Relaxed structures from a DFT study of interstitial O in amorphous InGaZnO4

They can include metastable forms and reference structures, such as a clean host or a free molecule. Learned potentials proposed many of the starting structures, and made any amorphous part.

A periodic cell (Ga24In24O97Zn24), relaxed in r2SCAN:
169
Lattice="12.9342 0 0 0 12.9342 0 0 0 12.9342" pbc="T T T"
O 1.072 1.343 0.036
In 7.586 8.788 0.082
O 0.468 11.268 0.093
O 12.055 3.238 0.196
O 11.515 8.617 0.235
O 1.942 4.375 0.324
In 10.198 11.844 0.262
O 5.306 11.894 0.499
In 10.223 4.105 0.643
O 8.242 5.208 0.822
Zn 3.81 3.743 0.904
O 8.845 2.552 0.956
O 10.859 6.103 0.96
O 0.972 7.002 0.955
O 2.69 9.621 1.055
Zn 7.111 3.61 1.155
Zn 7.15 11.492 1.286
O 10.978 0.362 1.47
Zn 2.211 1.317 1.592
Zn 12.163 1.926 1.611
O 4.606 7.467 1.56
In 4.586 10.145 1.625
Ga 1.522 10.982 1.6
O 8.928 8.169 1.796
Ga 10.651 8.907 1.842
O 6.57 9.651 1.843
O 2.738 12.37 1.857
In 2.56 7.683 2.008
Zn 12.444 6.388 2.057
O 7.847 0.002 2.164
Ga 8.768 6.349 2.156
O 10.37 10.682 2.227
O 5.638 3.971 2.383
O 3.046 2.819 2.583
In 9.384 1.366 2.703
O 10.769 3.011 2.71
O 0.464 0.99 2.802
Zn 11.941 12.292 2.91
In 5.22 5.946 2.962
O 0.355 10.893 2.992
O 5.179 0.592 3.106
O 11.729 8.014 3.088
O 7.187 6.619 3.238
O 0.002 5.006 3.291
O 3.047 5.95 3.263
Zn 4.893 2.496 3.375
Zn 7.344 8.682 3.404
Ga 3.691 12.494 3.429
In 1.865 4.204 3.599
O 9.671 5.791 3.693
O 2.252 8.794 3.713
O 4.207 10.736 3.709
Ga 6.864 0.039 3.802
O 10.418 0 4.133
O 7.814 1.562 4.243
In 11.28 4.228 4.302
In 0.295 9.226 4.303
In 9.635 10.936 4.359
O 7.456 11.254 4.363
Ga 0.94 1.104 4.547
O 8.975 8.867 4.618
O 2.722 0.414 4.77
In 10.588 7.487 4.833
Zn 7.865 5.584 4.874
O 0.957 2.874 4.989
Zn 2.332 6.728 5.066
O 6.188 8.853 5.086
Ga 3.296 9.655 5.084
O 5.431 5.912 5.161
O 11.464 9.835 5.18
O 0.514 7.327 5.317
O 5.073 2.763 5.351
O 12.826 0.131 5.693
O 2.769 4.778 5.73
Ga 6.188 10.812 5.714
O 5.913 12.813 5.71
O 10.992 2.823 5.88
O 8.039 3.981 5.942
O 11.033 5.644 5.914
O 3.523 7.976 5.892
Ga 4.586 4.481 5.972
O 1.645 10.114 6.035
In 7.111 2.073 6.114
Ga 5.271 7.575 6.09
In 10.771 0.667 6.175
In 4.154 0.893 6.301
Zn 7.92 8.549 6.26
O 4.44 10.518 6.385
O 7.977 6.648 6.503
O 9.98 11.532 6.468
Zn 1.044 11.93 6.631
In 1.467 3.44 6.917
Ga 9.6 3.559 6.854
In 12.611 6.512 7.006
O 10.833 8.029 7.021
Ga 11.12 9.964 7.017
O 8.954 1.748 7.165
O 7.263 10.148 7.199
O 2.803 12.508 7.519
O 3.265 2.428 7.589
O 5.37 4.557 7.665
Zn 9.618 6.593 7.698
Ga 1.243 9.389 7.761
O 5.804 1.572 7.886
O 5.624 7.611 7.914
O 12.746 10.69 7.874
Zn 8.679 11.309 7.873
O 0.667 1.834 8.029
O 0.549 4.911 7.976
Ga 3.767 10.994 8.047
O 9.715 4.696 8.339
O 0.643 7.798 8.301
In 6.902 5.97 8.419
O 10.975 0.496 8.518
Ga 4.805 3.025 8.496
O 10.223 10.233 8.739
Zn 2.198 0.99 8.769
O 8.316 7.52 8.923
O 2.665 9.771 8.856
In 6.324 9.268 9.007
Zn 6.059 0.074 9.07
Zn 9.136 1.229 9.055
O 5.21 11.215 9.142
O 7.986 12.603 9.075
Ga 12.301 1.601 9.28
In 11.61 11.615 9.557
Zn 0.426 4.425 9.825
O 11.767 3.221 9.926
Ga 10.057 4.003 10.066
Zn 0.134 7.517 10.12
In 9.539 8.711 10.095
O 0.066 0.092 10.222
O 8.934 2.594 10.334
O 4.549 3.171 10.254
O 7.035 5.095 10.277
O 7.8 9.886 10.292
O 2.987 0.653 10.445
O 11.212 7.535 10.502
O 4.954 8.908 10.741
O 1.57 3.097 10.784
O 0.752 9.148 11.017
In 2.812 9.144 11.021
In 7.894 11.788 11.048
O 0.547 5.889 11.07
O 6.003 12.86 11.101
Ga 3.227 2.317 11.182
Zn 5.919 3.994 11.378
O 11.108 10.822 11.461
O 9.979 5.093 11.55
O 3.024 11.159 11.551
Ga 4.795 11.536 11.572
Zn 7.983 5.986 11.729
In 1.5 12.653 11.706
O 9.276 0.166 11.784
O 9.05 7.713 11.938
O 5.437 9.76 11.856
O 3.11 7.215 12.006
Zn 8.449 1.887 12.083
Ga 10.735 6.918 12.2
Ga 12.504 9.827 12.219
O 6.504 7.199 12.356
O 6.598 2.511 12.51
Ga 0.784 3.126 12.462
Ga 1.682 6.041 12.473
O 4.832 4.941 12.74
Ga 4.804 6.764 12.706
Zn 5.485 0.974 12.88
O 3.791 1.96 12.91
O 8.354 10.743 12.879

A periodic cell (Ga24In24O97Zn24), relaxed in HSE06:
169
Lattice="12.9342 0 0 0 12.9342 0 0 0 12.9342" pbc="T T T"
O 1.081 1.349 0.028
In 7.598 8.751 0.129
O 0.504 11.258 0.093
O 12.049 3.233 0.203
O 11.517 8.638 0.248
O 1.927 4.387 0.306
In 10.174 11.833 0.261
O 5.3 11.89 0.545
In 10.222 4.115 0.614
O 8.258 5.213 0.829
O 8.861 2.561 0.949
Zn 3.78 3.747 0.89
O 10.887 6.093 0.937
O 1.003 6.998 0.97
Zn 7.119 3.619 1.147
O 2.728 9.629 1.097
Zn 7.164 11.479 1.278
O 10.959 0.344 1.467
Zn 2.182 1.319 1.609
Zn 12.127 1.925 1.622
O 4.604 7.431 1.576
Ga 1.537 10.98 1.608
In 4.6 10.16 1.681
O 8.94 8.144 1.801
Ga 10.654 8.906 1.853
O 6.57 9.637 1.856
O 2.725 12.382 1.886
In 2.575 7.685 2.024
Zn 12.458 6.379 2.054
Ga 8.754 6.333 2.178
O 10.341 10.673 2.225
O 7.842 12.931 2.164
O 5.644 3.975 2.387
O 3.028 2.837 2.584
In 9.376 1.36 2.695
O 10.749 3.001 2.725
O 0.445 0.999 2.814
Zn 11.934 12.285 2.906
In 5.215 5.929 2.973
O 0.346 10.873 2.975
O 5.177 0.599 3.127
O 11.725 8.008 3.097
O 7.178 6.605 3.246
O 12.927 4.989 3.3
O 3.043 5.946 3.275
Zn 4.878 2.507 3.376
Zn 7.341 8.664 3.422
Ga 3.69 12.508 3.443
In 1.859 4.212 3.615
O 9.666 5.788 3.706
O 2.253 8.795 3.72
O 4.197 10.75 3.721
Ga 6.864 0.043 3.799
O 10.404 12.918 4.135
O 7.814 1.556 4.241
In 11.265 4.225 4.3
In 0.295 9.223 4.3
In 9.632 10.934 4.369
O 7.453 11.268 4.374
Ga 0.937 1.118 4.552
O 8.985 8.87 4.617
O 2.723 0.438 4.771
In 10.589 7.489 4.829
Zn 7.866 5.568 4.89
O 0.978 2.88 5.004
Zn 2.35 6.73 5.077
O 6.192 8.855 5.091
Ga 3.292 9.652 5.09
O 5.417 5.917 5.164
O 11.48 9.858 5.173
O 0.532 7.335 5.314
O 5.074 2.774 5.356
O 12.82 0.15 5.694
O 2.773 4.778 5.739
Ga 6.191 10.823 5.72
O 5.901 12.825 5.721
O 10.975 2.807 5.855
O 11.05 5.659 5.903
O 3.537 7.981 5.9
O 8.036 3.954 5.951
Ga 4.586 4.487 5.982
O 1.646 10.114 6.039
In 7.108 2.057 6.106
Ga 5.281 7.579 6.093
In 10.764 0.653 6.16
In 4.153 0.913 6.293
Zn 7.926 8.545 6.257
O 4.439 10.517 6.372
O 7.958 6.643 6.506
O 9.98 11.521 6.477
Zn 1.024 11.926 6.622
In 1.478 3.444 6.923
Ga 9.591 3.51 6.853
In 12.629 6.517 6.985
O 10.83 8.032 6.988
Ga 11.124 9.961 7.01
O 8.954 1.708 7.145
O 7.268 10.15 7.186
O 2.792 12.523 7.495
O 3.275 2.433 7.581
Zn 9.641 6.528 7.648
O 5.359 4.58 7.674
Ga 1.236 9.394 7.761
O 5.816 1.591 7.886
O 5.658 7.645 7.914
O 12.746 10.694 7.87
Zn 8.687 11.283 7.904
O 0.676 1.857 8.043
O 0.562 4.922 7.957
Ga 3.741 11.012 8.014
O 9.758 4.638 8.321
O 0.617 7.812 8.291
In 6.894 5.995 8.436
O 10.987 0.493 8.523
Ga 4.812 3.036 8.489
O 10.251 10.218 8.75
Zn 2.204 0.99 8.761
O 2.662 9.783 8.845
O 8.41 7.394 8.936
Zn 9.14 1.213 9.046
In 6.258 9.344 8.976
Zn 6.063 0.084 9.074
O 5.204 11.243 9.061
O 7.984 12.596 9.09
Ga 12.309 1.6 9.282
In 11.614 11.614 9.555
Zn 0.445 4.431 9.812
O 11.788 3.216 9.939
Ga 10.078 3.989 10.062
Zn 0.132 7.531 10.12
In 9.526 8.677 10.064
O 0.069 0.083 10.214
O 4.536 3.152 10.242
O 7.814 9.889 10.182
O 8.971 2.574 10.334
O 7.005 5.101 10.273
O 2.96 0.654 10.451
O 11.22 7.576 10.54
O 4.948 8.964 10.724
O 1.567 3.102 10.793
O 0.588 5.905 11.045
O 0.763 9.151 11.029
In 2.812 9.159 11.008
In 7.868 11.747 11.04
O 5.984 12.823 11.117
Ga 3.212 2.315 11.177
Zn 5.886 3.999 11.372
O 9.973 5.094 11.534
O 11.14 10.869 11.48
O 3.017 11.162 11.562
Zn 7.984 6 11.694
Ga 4.776 11.536 11.66
In 1.486 12.657 11.705
O 9.209 0.128 11.816
O 5.459 9.776 11.811
O 9.042 7.725 11.931
O 3.122 7.239 12.005
Zn 8.454 1.884 12.08
Ga 10.726 6.94 12.211
Ga 12.508 9.836 12.222
O 6.496 7.21 12.359
O 6.608 2.528 12.502
Ga 0.774 3.129 12.463
Ga 1.694 6.059 12.463
O 4.815 4.948 12.74
Ga 4.803 6.765 12.717
Zn 5.488 1.003 12.852
O 3.794 1.969 12.896
O 8.335 10.702 12.858

A periodic cell (Ga24In24O97Zn24, charge -1, net moment 1 μB), relaxed in r2SCAN:
169
Lattice="12.9342 0 0 0 12.9342 0 0 0 12.9342" pbc="T T T"
O 1.06 1.35 0.018
O 0.468 11.289 0.094
O 12.038 3.241 0.181
O 11.528 8.634 0.244
O 1.913 4.37 0.327
In 10.207 11.852 0.254
In 10.209 4.108 0.624
O 5.313 12.054 0.687
O 8.255 5.186 0.826
O 8.843 2.535 0.945
Zn 3.79 3.761 0.891
O 10.841 6.11 0.962
O 0.917 6.978 0.966
Zn 7.113 3.601 1.143
O 2.659 9.623 1.078
Zn 7.143 11.502 1.343
O 10.979 0.369 1.466
In 4.652 9.938 1.546
Zn 2.188 1.349 1.585
Zn 12.152 1.938 1.602
O 4.613 7.517 1.576
Ga 1.535 11.001 1.597
O 8.935 8.168 1.789
Ga 10.637 8.916 1.841
O 2.704 12.422 1.823
O 6.656 9.661 1.901
In 2.53 7.675 1.964
Ga 8.786 6.356 2.135
Zn 12.412 6.381 2.086
O 10.389 10.694 2.236
O 7.891 12.93 2.213
O 5.644 3.965 2.371
O 3.048 2.833 2.574
In 9.394 1.376 2.716
O 10.761 3.026 2.704
O 0.448 1.013 2.796
In 5.229 5.948 2.932
Zn 11.947 12.297 2.904
O 0.375 10.913 3.002
O 11.718 8.023 3.095
O 5.197 0.601 3.17
O 3.051 5.943 3.219
O 7.202 6.594 3.229
O 12.931 5.002 3.313
Ga 3.725 12.452 3.345
Zn 4.889 2.501 3.372
Zn 7.399 8.658 3.4
In 1.868 4.21 3.602
O 4.173 10.681 3.617
O 9.682 5.787 3.688
O 2.22 8.722 3.715
Ga 6.888 0.053 3.834
O 10.435 0.008 4.14
O 7.834 1.581 4.27
In 11.263 4.235 4.307
In 0.281 9.235 4.295
In 9.644 10.944 4.358
O 7.477 11.273 4.404
Ga 0.972 1.087 4.529
O 8.992 8.871 4.636
O 2.743 0.377 4.713
In 10.587 7.485 4.84
Zn 7.869 5.56 4.863
O 0.994 2.855 4.987
Zn 2.32 6.765 5.015
Ga 3.292 9.654 5.027
O 5.434 5.896 5.128
O 6.213 8.851 5.069
O 11.466 9.865 5.184
O 0.493 7.329 5.316
O 5.069 2.763 5.35
O 12.839 0.144 5.688
O 2.765 4.798 5.714
Ga 6.208 10.801 5.73
O 5.951 12.834 5.753
O 10.986 2.826 5.878
O 11.03 5.651 5.93
O 3.533 7.985 5.86
O 8.024 3.968 5.962
Ga 4.581 4.483 5.962
Ga 5.277 7.566 6.038
O 1.635 10.108 6.011
In 7.101 2.049 6.145
In 10.785 0.67 6.178
In 4.15 0.883 6.257
Zn 7.919 8.527 6.274
O 4.424 10.549 6.305
O 8.02 6.629 6.483
O 9.977 11.546 6.476
Zn 1.047 11.919 6.604
In 1.474 3.447 6.909
Ga 9.589 3.546 6.862
In 12.617 6.524 7.013
O 10.843 8.043 7.024
Ga 11.104 9.974 7.022
O 8.96 1.737 7.179
O 7.273 10.124 7.209
O 2.799 12.525 7.474
O 3.269 2.428 7.563
O 5.368 4.554 7.652
Zn 9.64 6.581 7.688
O 5.68 7.591 7.833
Ga 1.228 9.405 7.752
O 5.808 1.564 7.928
O 12.721 10.697 7.869
Zn 8.655 11.328 7.856
O 0.66 1.85 8.027
O 0.553 4.915 7.968
Ga 3.759 10.998 7.988
O 9.725 4.686 8.339
O 0.643 7.812 8.307
In 6.911 5.966 8.405
O 10.98 0.501 8.524
Ga 4.803 3.022 8.488
Zn 2.199 0.991 8.737
O 2.62 9.853 8.836
O 10.186 10.248 8.755
O 8.348 7.497 8.914
In 6.268 9.258 9.015
O 5.241 11.185 9.006
Zn 6.012 0.039 9.111
Zn 9.134 1.213 9.07
O 7.969 12.594 9.088
Ga 12.309 1.603 9.291
In 11.601 11.62 9.564
Zn 0.418 4.439 9.816
O 11.766 3.223 9.933
Ga 10.055 4.005 10.068
Zn 0.156 7.555 10.14
In 9.516 8.714 10.101
O 0.068 0.091 10.227
O 4.527 3.215 10.241
O 8.934 2.596 10.332
O 7.041 5.096 10.268
O 2.971 0.683 10.416
O 4.799 8.528 10.385
O 7.713 9.819 10.4
O 11.227 7.584 10.526
O 1.557 3.117 10.773
In 2.907 9.172 11.033
In 7.897 11.773 11.05
O 0.548 5.902 11.056
O 0.823 9.152 11.051
O 5.977 12.744 11.141
Ga 3.217 2.337 11.162
Zn 5.899 4.027 11.378
O 9.975 5.112 11.54
O 11.125 10.814 11.463
O 3.07 11.19 11.58
O 9.302 0.166 11.742
Zn 7.998 5.993 11.723
In 1.53 12.654 11.699
Ga 4.851 11.448 11.867
O 9.039 7.74 11.952
Zn 8.448 1.874 12.074
O 3.068 7.237 12.119
Ga 10.732 6.967 12.219
Ga 12.538 9.83 12.22
O 5.337 9.709 12.327
Ga 0.767 3.125 12.446
O 6.527 7.142 12.407
O 6.594 2.518 12.482
Ga 1.651 6.038 12.484
O 4.812 4.97 12.744
Ga 4.797 6.803 12.681
Zn 5.481 1.001 12.906
O 3.782 1.992 12.887
In 7.487 8.859 12.925
O 8.356 10.789 12.904

A periodic cell (Ga24In24O97Zn24, charge -1, net moment 1 μB), relaxed in HSE06:
169
Lattice="12.9342 0 0 0 12.9342 0 0 0 12.9342" pbc="T T T"
O 1.069 1.356 0.011
In 7.487 8.835 0.042
O 0.499 11.283 0.091
O 12.033 3.243 0.194
O 1.901 4.38 0.309
O 11.525 8.658 0.259
In 10.179 11.846 0.259
In 10.205 4.122 0.592
O 5.311 12.075 0.701
O 8.265 5.195 0.833
O 8.857 2.549 0.94
Zn 3.763 3.761 0.878
O 10.866 6.103 0.939
O 0.945 6.971 0.98
Zn 7.116 3.611 1.135
O 2.675 9.619 1.098
Zn 7.137 11.508 1.324
O 10.962 0.353 1.466
In 4.662 9.934 1.545
Zn 2.16 1.346 1.6
Zn 12.117 1.939 1.616
O 4.613 7.495 1.595
Ga 1.546 10.996 1.601
O 8.941 8.148 1.789
O 2.694 12.425 1.843
Ga 10.635 8.915 1.857
O 6.657 9.659 1.916
In 2.541 7.676 1.982
Zn 12.423 6.371 2.084
Ga 8.767 6.346 2.157
O 10.364 10.686 2.24
O 7.898 12.917 2.222
O 5.653 3.969 2.385
O 3.032 2.845 2.574
In 9.386 1.373 2.712
O 10.742 3.015 2.723
O 0.433 1.021 2.807
In 5.224 5.933 2.947
Zn 11.942 12.291 2.9
O 0.366 10.893 2.986
O 11.713 8.015 3.103
O 5.2 0.6 3.192
O 3.05 5.938 3.229
O 7.19 6.588 3.239
O 12.925 4.983 3.321
Ga 3.732 12.449 3.347
Zn 4.878 2.504 3.372
Zn 7.392 8.652 3.417
In 1.866 4.214 3.617
O 4.165 10.676 3.606
O 9.675 5.788 3.699
O 2.216 8.723 3.719
Ga 6.894 0.052 3.834
O 10.426 12.93 4.144
O 7.833 1.574 4.27
In 11.249 4.234 4.304
In 0.281 9.231 4.294
In 9.644 10.944 4.368
O 7.48 11.285 4.425
Ga 0.978 1.093 4.531
O 9.002 8.873 4.633
O 2.749 0.384 4.706
In 10.588 7.488 4.838
Zn 7.872 5.548 4.878
O 1.027 2.853 4.999
Zn 2.337 6.767 5.026
Ga 3.292 9.654 5.023
O 5.42 5.902 5.134
O 6.222 8.852 5.083
O 11.479 9.874 5.181
O 0.509 7.333 5.313
O 5.069 2.77 5.354
O 12.842 0.159 5.689
O 2.77 4.798 5.721
Ga 6.212 10.809 5.74
O 5.944 12.844 5.769
O 10.976 2.818 5.86
O 11.048 5.665 5.916
O 3.549 7.992 5.858
O 8.024 3.943 5.966
Ga 4.582 4.485 5.969
Ga 5.286 7.57 6.042
O 1.639 10.104 6.014
In 7.101 2.034 6.139
In 10.787 0.662 6.164
In 4.148 0.894 6.241
Zn 7.929 8.523 6.269
O 4.426 10.551 6.292
O 8.001 6.621 6.491
O 9.989 11.536 6.482
Zn 1.032 11.91 6.595
In 1.487 3.448 6.914
Ga 9.584 3.506 6.86
In 12.633 6.526 6.993
O 10.834 8.044 6.999
Ga 11.112 9.967 7.018
O 8.965 1.704 7.158
O 7.285 10.127 7.202
O 3.283 2.427 7.55
O 2.795 12.533 7.452
O 5.358 4.572 7.657
Zn 9.652 6.532 7.655
O 5.703 7.62 7.836
Ga 1.229 9.409 7.756
O 5.829 1.584 7.93
O 0.566 4.924 7.947
O 12.723 10.698 7.867
Zn 8.674 11.312 7.875
O 0.671 1.873 8.041
Ga 3.739 11.005 7.963
O 9.76 4.641 8.323
O 0.609 7.827 8.297
In 6.899 5.987 8.419
O 10.993 0.5 8.527
Ga 4.812 3.028 8.479
Zn 2.207 0.987 8.722
O 2.619 9.86 8.832
O 10.211 10.236 8.765
O 8.408 7.412 8.926
In 6.241 9.312 8.982
O 5.232 11.202 8.955
Zn 6.025 0.042 9.104
Zn 9.139 1.202 9.059
O 7.976 12.585 9.096
Ga 12.318 1.603 9.293
In 11.606 11.621 9.562
Zn 0.434 4.445 9.802
O 11.781 3.221 9.942
Ga 10.07 3.993 10.064
Zn 0.15 7.57 10.141
In 9.503 8.692 10.08
O 0.07 0.085 10.221
O 4.51 3.209 10.226
O 8.962 2.579 10.329
O 7.014 5.103 10.262
O 4.762 8.542 10.33
O 7.721 9.828 10.317
O 2.947 0.689 10.415
O 11.228 7.621 10.561
O 1.549 3.123 10.781
O 0.587 5.918 11.031
In 7.881 11.75 11.044
O 0.829 9.151 11.073
In 2.901 9.191 11.085
O 5.971 12.712 11.139
Ga 3.2 2.339 11.152
Zn 5.87 4.027 11.371
O 9.961 5.111 11.524
O 11.149 10.859 11.48
O 3.07 11.205 11.584
Zn 7.998 6.009 11.692
In 1.521 12.662 11.696
O 9.25 0.141 11.775
O 9.028 7.761 11.948
Ga 4.846 11.442 11.906
Zn 8.448 1.877 12.072
O 3.084 7.249 12.123
Ga 10.72 7.005 12.238
Ga 12.536 9.845 12.225
O 5.309 9.704 12.349
Ga 0.758 3.127 12.448
O 6.518 7.157 12.394
O 6.598 2.529 12.477
Ga 1.659 6.052 12.476
Ga 4.801 6.799 12.704
O 4.81 4.974 12.757
Zn 5.473 1.014 12.877
O 3.782 2.005 12.867
O 8.338 10.76 12.887

A periodic cell (Ga24In24O97Zn24, charge -1, net moment 1 μB), relaxed in r2SCAN:
169
Lattice="12.9342 0 0 0 12.9342 0 0 0 12.9342" pbc="T T T"
O 1.046 1.401 0.032
O 3.795 1.946 0.027
In 7.615 8.681 0.101
O 0.404 11.273 0.145
O 12.157 3.295 0.184
O 6.112 7.224 0.199
In 10.22 11.815 0.209
O 1.953 4.431 0.421
O 11.38 8.712 0.374
Zn 5.419 0.877 0.572
In 10.313 4.059 0.572
O 5.346 11.763 0.607
O 8.253 5.119 0.777
O 8.929 2.523 0.862
Zn 3.85 3.803 0.85
O 10.847 6.078 0.939
O 0.909 7.067 0.985
O 2.718 9.638 1.012
Zn 7.184 3.498 1.181
Zn 7.3 11.408 1.298
O 11.009 0.388 1.384
Zn 12.221 1.925 1.548
Zn 2.217 1.381 1.565
O 9 8.002 1.565
Ga 1.536 11.014 1.599
In 4.709 9.973 1.742
O 6.744 9.636 1.848
O 2.711 12.433 1.783
O 4.682 7.79 1.906
O 7.816 0.084 2.002
In 2.584 7.658 1.97
Ga 8.871 6.244 2.102
Zn 12.391 6.444 2.111
Ga 10.507 8.969 2.107
O 5.594 4.024 2.22
O 10.395 10.8 2.151
In 9.447 1.369 2.627
O 3.05 2.864 2.571
O 10.829 3.013 2.653
O 5.185 0.73 2.774
O 0.476 0.994 2.781
Zn 11.954 12.275 2.826
In 5.309 6.01 2.876
O 0.392 10.892 3.012
O 3.127 5.955 3.205
O 7.291 6.539 3.178
O 11.722 7.996 3.169
O 0.024 5.036 3.285
Ga 3.74 12.57 3.288
Zn 4.864 2.611 3.368
Zn 7.453 8.585 3.39
In 1.881 4.251 3.564
O 9.754 5.695 3.633
O 4.197 10.816 3.608
Ga 6.86 0.16 3.661
O 2.275 8.825 3.66
O 7.819 1.718 4.038
O 9.256 9.009 3.953
O 10.443 0.025 4.089
In 11.303 4.23 4.276
In 0.298 9.191 4.312
O 7.472 11.384 4.251
In 9.648 11.007 4.38
Ga 0.991 1.126 4.508
O 2.803 0.495 4.646
Zn 7.906 5.551 4.834
O 6.139 8.866 4.815
In 10.416 7.502 4.914
O 1.006 2.899 4.968
Ga 3.319 9.701 5.007
O 5.537 5.925 5.13
Zn 2.429 6.752 5.057
O 11.504 9.855 5.222
O 5.099 2.878 5.307
O 5.942 0.167 5.435
O 0.647 7.346 5.352
Ga 6.316 10.643 5.528
O 12.893 0.152 5.668
O 2.818 4.839 5.721
O 10.979 2.771 5.808
O 11.118 5.634 5.921
Ga 5.351 7.632 5.924
O 3.6 8.038 5.863
In 7.101 2.041 5.983
O 8.027 4.003 5.977
Ga 4.632 4.559 5.993
O 8.574 6.976 5.968
O 1.69 10.113 6.036
In 10.836 0.637 6.138
In 4.166 0.921 6.228
O 4.526 10.662 6.164
O 10.055 11.559 6.468
Zn 1.034 11.889 6.607
Ga 9.581 3.419 6.818
In 1.489 3.481 6.894
O 7.433 10.152 6.925
In 12.669 6.571 7.008
Ga 11.165 9.918 7.045
O 8.905 1.648 7.08
O 10.929 8.006 7.096
Zn 7.819 8.321 7.084
O 2.84 12.536 7.415
O 3.282 2.449 7.528
Zn 9.688 6.254 7.479
O 5.319 4.591 7.748
O 5.937 7.732 7.681
O 5.789 1.478 7.829
Ga 1.329 9.39 7.806
Zn 8.653 11.3 7.775
O 12.771 10.677 7.911
Ga 3.813 10.991 7.851
O 0.69 1.851 7.994
O 0.59 4.938 7.981
O 9.847 4.478 8.309
O 0.663 7.829 8.374
O 10.978 0.495 8.46
Ga 4.837 2.951 8.451
Zn 2.236 0.993 8.693
O 8.394 7.169 8.705
O 10.154 10.178 8.734
O 2.812 9.782 8.769
In 6.498 6.042 8.911
O 5.28 11.102 8.902
Zn 9.102 1.151 8.994
O 7.987 12.516 9.05
Zn 6.041 12.923 9.073
Ga 12.322 1.565 9.228
In 11.55 11.589 9.537
In 5.679 9.131 9.574
Zn 0.483 4.423 9.822
In 9.416 8.524 9.932
O 11.868 3.155 9.976
Ga 10.125 3.841 10.054
O 12.929 0.074 10.209
O 4.697 2.928 10.221
O 5.303 7.159 10.248
Zn 0.131 7.563 10.185
O 8.96 2.462 10.336
O 7.617 9.614 10.254
O 2.892 0.66 10.401
O 7.111 4.853 10.463
O 11.198 7.71 10.665
O 1.734 3.208 10.819
In 7.862 11.587 10.96
O 6.002 12.635 11.045
O 0.569 5.899 11.068
Ga 3.31 2.244 11.193
O 0.797 9.1 11.208
O 11.136 10.825 11.443
Zn 6.004 3.639 11.46
O 10.066 4.951 11.503
O 4.89 9.65 11.521
O 9.227 0.018 11.707
In 2.777 9.284 11.727
Ga 4.741 11.522 11.747
In 1.388 12.719 11.713
Zn 8.221 5.638 11.764
O 8.859 7.509 11.811
O 2.927 11.366 11.757
Ga 4.825 6.583 11.934
Zn 8.416 1.71 12.083
O 3.094 7.216 12.256
Ga 12.443 9.813 12.288
Ga 0.871 3.187 12.445
O 4.769 4.838 12.419
Ga 10.677 7.165 12.367
Ga 1.613 6.055 12.533
O 6.575 2.245 12.686
O 8.375 10.616 12.791
